Relaxed crystal structures

HfMn3 (P3m1), relaxed in r2SCAN:
{"group": "P3m1", "cell": {"a": 5.133, "c": 8.184}, "sites": [["Hf", "1a", 0, 0, 0], ["Hf", "1a", 0, 0, 0.3658], ["Hf", "1b", "1/3", "2/3", 0.5103], ["Mn", "1b", "1/3", "2/3", 0.8744], ["Mn", "1c", "2/3", "1/3", 0.436], ["Mn", "1c", "2/3", "1/3", 0.9343], ["Mn", "3d", 0.4955, 0.5045, 0.1866], ["Mn", "3d", 0.8382, 0.1618, 0.6871]]}

MnNiSi2 (P21), relaxed in r2SCAN:
{"group": "P2_1", "cell": {"a": 4.489, "b": 4.448, "c": 4.513, "beta": 90.17}, "sites": [["Mn", "2a", 0.1355, 0, 0.396], ["Ni", "2a", 0.3609, 0.2842, 0.9003], ["Si", "2a", 0.1543, 0.8025, 0.9073], ["Si", "2a", 0.3547, 0.4866, 0.4106]]}

Ta3Mn7FeAl (P3m1), relaxed in r2SCAN:
{"group": "P3m1", "cell": {"a": 4.866, "c": 7.928}, "sites": [["Ta", "1a", 0, 0, 0], ["Ta", "1a", 0, 0, 0.3698], ["Ta", "1b", "1/3", "2/3", 0.5077], ["Mn", "1c", "2/3", "1/3", 0.425], ["Mn", "3d", 0.4952, 0.5048, 0.1764], ["Mn", "3d", 0.8382, 0.1618, 0.6817], ["Fe", "1c", "2/3", "1/3", 0.9314], ["Al", "1b", "1/3", "2/3", 0.8725]]}

Ta3Mn7FeAl (P3m1), relaxed in r2SCAN:
{"group": "P3m1", "cell": {"a": 4.919, "c": 8.021}, "sites": [["Ta", "1a", 0, 0, 0], ["Ta", "1a", 0, 0, 0.3676], ["Ta", "1b", "1/3", "2/3", 0.4977], ["Mn", "1b", "1/3", "2/3", 0.8684], ["Fe", "1c", "2/3", "1/3", 0.4289], ["Al", "1c", "2/3", "1/3", 0.9314], ["Mn", "3d", 0.496, 0.504, 0.1869], ["Mn", "3d", 0.8374, 0.1626, 0.6755]]}

Mn6GeSi (P4/mmm), relaxed in r2SCAN:
{"group": "P4/mmm", "cell": {"a": 3.724, "c": 7.17}, "sites": [["Mn", "1a", 0, 0, 0], ["Mn", "1d", 0.5, 0.5, 0.5], ["Mn", "4i", 0, 0.5, 0.2438], ["Ge", "1b", 0, 0, 0.5], ["Si", "1c", 0.5, 0.5, 0]]}

Nb3Mn7FeIn (P3m1), relaxed in r2SCAN:
{"group": "P3m1", "cell": {"a": 4.98, "c": 8.062}, "sites": [["Nb", "1a", 0, 0, 0], ["Nb", "1a", 0, 0, 0.3539], ["Nb", "1b", "1/3", "2/3", 0.4915], ["Mn", "1c", "2/3", "1/3", 0.9179], ["Mn", "3d", 0.4981, 0.5019, 0.1831], ["Mn", "3d", 0.8373, 0.1627, 0.6629], ["Fe", "1c", "2/3", "1/3", 0.4233], ["In", "1b", "1/3", "2/3", 0.8651]]}
